Relaxed structures from a DFT study of these cases:
- (1,3-cyclohexadiene)(p-cymene)ruthenium adsorbed on a full inhibitor layer of acetylacetone (enol) (bound by Hacac + NH2* → C5H7O2* + NH3; 3.4 per nm²) on amorphous Si3N4 with 4.3 NH2 and 4.3 NH per nm²
- the reaction N-H* + Ru(cymene)(chd) → N-Ru(cymene)(chd·H)* (Ru(cymene)(chd) = (1,3-cyclohexadiene)(p-cymene)ruthenium) at a full inhibitor layer of acetylacetone (enol) (bound by Hacac + NH2* → C5H7O2* + NH3; 3.4 per nm²) on amorphous Si3N4 with 4.3 NH2 and 4.3 NH per nm²
- the reaction [C5H7O2]* + Ru(cymene)(chd) → [C5H7O2]Ru(cymene)* + chd (Ru(cymene)(chd) = (1,3-cyclohexadiene)(p-cymene)ruthenium) at a full inhibitor layer of acetylacetone (enol) (bound by Hacac + NH2* → C5H7O2* + NH3; 3.4 per nm²) on amorphous Si3N4 with 4.3 NH2 and 4.3 NH per nm²
- (1,3-cyclohexadiene)(p-cymene)ruthenium adsorbed on a full inhibitor layer of acetylacetone (enol) (bound by Hacac + NH2* → C5H7O2* + NH3; 3.4 per nm²), less one molecule per cell, on amorphous Si3N4 with 4.3 NH2 and 4.3 NH per nm²
- the reaction [C5H7O2]* + Ru(cymene)(chd) → [C5H7O2]Ru(cymene)* + chd (Ru(cymene)(chd) = (1,3-cyclohexadiene)(p-cymene)ruthenium) at a full inhibitor layer of acetylacetone (enol) (bound by Hacac + NH2* → C5H7O2* + NH3; 3.4 per nm²), less one molecule per cell, on amorphous Si3N4 with 4.3 NH2 and 4.3 NH per nm²
- the reaction N-H* + Ru(cymene)(chd) → N-Ru(cymene)(chd·H)* (Ru(cymene)(chd) = (1,3-cyclohexadiene)(p-cymene)ruthenium) at a full inhibitor layer of acetylacetone (enol) (bound by Hacac + NH2* → C5H7O2* + NH3; 3.4 per nm²), less one molecule per cell, on amorphous Si3N4 with 4.3 NH2 and 4.3 NH per nm²

They can include metastable forms and reference structures, such as a clean host or a free molecule. Learned potentials proposed many of the starting structures, and made any amorphous part.

A slab (C25H57N43O6RuSi31), relaxed in r2SCAN+rVV10 with the first 39 atoms held:
163
Lattice="10.7284 0 0 0.5929 10.8538 0 0 0 30" pbc="T T F"
H 2.188 4.547 6
H 5.754 2.33 6.18
H 10.494 4.261 6.169
H 3.997 7.335 6.398
H 6.981 8.052 6.418
H 3.483 2.948 6.589
H 6.258 10.457 6.727
H 5.228 4.859 6.786
Si 1.007 4.577 6.898
H 1.956 8.568 7.009
H 10.335 1.802 7.178
N 3.734 6.919 7.282
Si 5.192 1.868 7.478
N 3.711 2.662 7.536
N 8.811 6.255 7.483
H 2.967 10.382 7.474
N 5.474 0.144 7.553
H 8.732 0.884 7.606
H 11.187 8.916 7.608
N 0.959 6.191 7.706
Si 7.428 7.49 7.714
N 8.138 0.096 7.828
Si 4.791 5.75 7.882
Si 2.231 7.385 7.867
N 10.335 8.554 8.019
N 1.193 3.546 8.275
Si 10.277 6.88 8.401
N 3.258 10.443 8.433
Si 10.619 2.415 8.501
N 6.178 6.616 8.522
Si 6.697 0.455 8.707
N 6.376 2.136 8.839
Si 2.889 3.427 8.774
Si 9.291 9.658 8.783
Si 8.696 4.95 8.914
N 7.897 8.588 8.904
N 9.094 3.269 8.985
N 3.942 4.813 9.137
N 2.371 7.853 9.543
Si 2.256 0.796 9.611
N 0.535 1.135 9.563
Si 3.486 9.263 9.631
Si 7.502 3.024 9.841
N 9.797 5.964 9.788
N 7.276 4.738 9.897
N 3.07 2.262 9.995
N 4.985 8.639 10.011
Si 6.644 8.918 10.039
Si 6.425 6.197 10.214
N 7.109 10.53 10.347
N 9.654 10.509 10.325
Si 3.932 5.098 10.825
N 3.423 10.566 10.798
Si 10.535 0.258 10.911
Si 1.962 7.078 11.111
N 7.053 7.584 11.084
N 5.014 6.294 11.24
N 2.312 5.348 11.319
N 7.802 2.442 11.454
Si 10.025 5.755 11.453
Si 8.429 10.339 11.518
Si 3.672 2.447 11.607
N 4.657 3.785 11.569
Si 4.701 7.954 11.622
N 0.968 9.682 11.646
N 11.101 7.059 11.745
N 10.515 4.117 11.808
N 3.036 7.994 12.145
N 4.75 1.264 12.226
Si 4.391 10.695 12.24
N 10.512 1.359 12.281
Si 9.443 2.763 12.301
Si 1.428 4.236 12.347
H 5.181 3.979 12.42
Si 10.644 8.568 12.448
N 8.957 8.859 12.392
Si 6.464 1.769 12.543
N 8.722 6.031 12.536
Si 7.919 7.511 12.521
N 2.233 2.713 12.575
N 5.296 9.276 12.595
N 7.403 0.391 12.913
Si 2.15 9.351 12.879
Si 1.302 1.379 13.218
H 8.522 5.296 13.206
N 2.961 10.825 13.303
H 5.241 9.043 13.595
H 7.811 10.652 13.711
N 6.199 2.901 13.8
N 9.033 3.195 13.907
H 3.879 4.597 13.859
O 1.226 4.862 13.904
H 3.534 6.322 13.912
O 6.96 7.553 13.908
N 0.872 8.769 13.898
H 6.998 3.394 14.18
H 9.728 3.726 14.434
H 8.73 2.436 14.505
H 5.478 2.707 14.479
C 3.495 5.397 14.494
H 1.003 8.055 14.603
O 0.869 1.682 14.785
C 2.091 5.109 14.888
H 3.261 2.819 14.99
O 4.39 8.354 15.042
H 9.181 6.511 15.132
H 9.274 8.276 15.107
H 3.672 1.122 15.225
C 7.291 7.539 15.2
H 4.143 5.495 15.362
C 8.737 7.422 15.538
H 9.489 0.635 15.585
C 3.141 1.974 15.668
C 1.7 1.65 15.867
O 10.122 4.592 16.083
C 4.945 7.973 16.076
C 1.71 5.11 16.196
C 6.348 7.645 16.183
H 3.602 2.221 16.623
H 8.891 7.434 16.615
C 9.474 0.57 16.668
C 0.406 4.804 16.749
H 2.499 5.311 16.909
H 9.795 10.323 16.951
H 8.614 1.192 17.098
C 1.216 1.313 17.088
H 3.091 7.72 17.102
H 6.722 7.503 17.188
C 4.135 7.906 17.35
C 10.653 0.876 17.455
H 5.215 1.193 17.843
H 1.917 1.363 17.914
H 4.182 8.879 17.85
H 6.439 9.673 17.954
H 4.508 7.157 18.051
C 0.325 4.725 18.257
H 0.571 3.701 18.557
H 10.033 4.928 18.579
O 10.391 0.615 18.704
Ru 9.088 10.773 18.727
H 1.026 5.4 18.751
H 8.029 7.935 18.778
C 7.069 9.888 18.808
C 5.38 1.311 18.915
H 5.701 2.336 19.103
C 7.993 8.91 19.252
C 6.397 0.325 19.4
H 4.418 1.159 19.417
H 10.07 7.501 19.856
H 0.935 9.425 20.208
C 8.938 9.221 20.259
C 7.293 0.633 20.451
C 9.948 8.189 20.702
C 8.878 10.536 20.823
H 7.278 1.612 20.915
C 0.589 8.783 21.02
H 1.315 7.983 21.177
H 9.642 10.838 21.53
H 8.448 6.92 21.647
C 9.403 7.39 21.89
H 0.562 9.377 21.937
H 10.106 6.607 22.183
H 9.247 8.044 22.751
